Relaxed structures: Sr2AlTaO6

In Sr2AlTaO6, a fraction x of the Sr atoms was replaced by Pb. Every composition used one cell of 10 atoms with 2 of these sites, and the atoms and the lattice relaxed.

SrPbAlTaO6 (F-43m), relaxed in PBEsol (VASP):
{"group": "F-43m", "cell": {"a": 7.805}, "sites": [["Al", "4a", 0, 0, 0], ["O", "24f", 0, 0, 0.2455], ["Pb", "4d", 0.25, 0.25, 0.75], ["Sr", "4c", 0.25, 0.25, 0.25], ["Ta", "4b", 0, 0, 0.5]]}

SrPbAlTaO6 (F-43m), relaxed in r2SCAN (VASP):
{"group": "F-43m", "cell": {"a": 7.823}, "sites": [["Al", "4a", 0, 0, 0], ["O", "24f", 0, 0, 0.2455], ["Pb", "4d", 0.25, 0.25, 0.75], ["Sr", "4c", 0.25, 0.25, 0.25], ["Ta", "4b", 0, 0, 0.5]]}
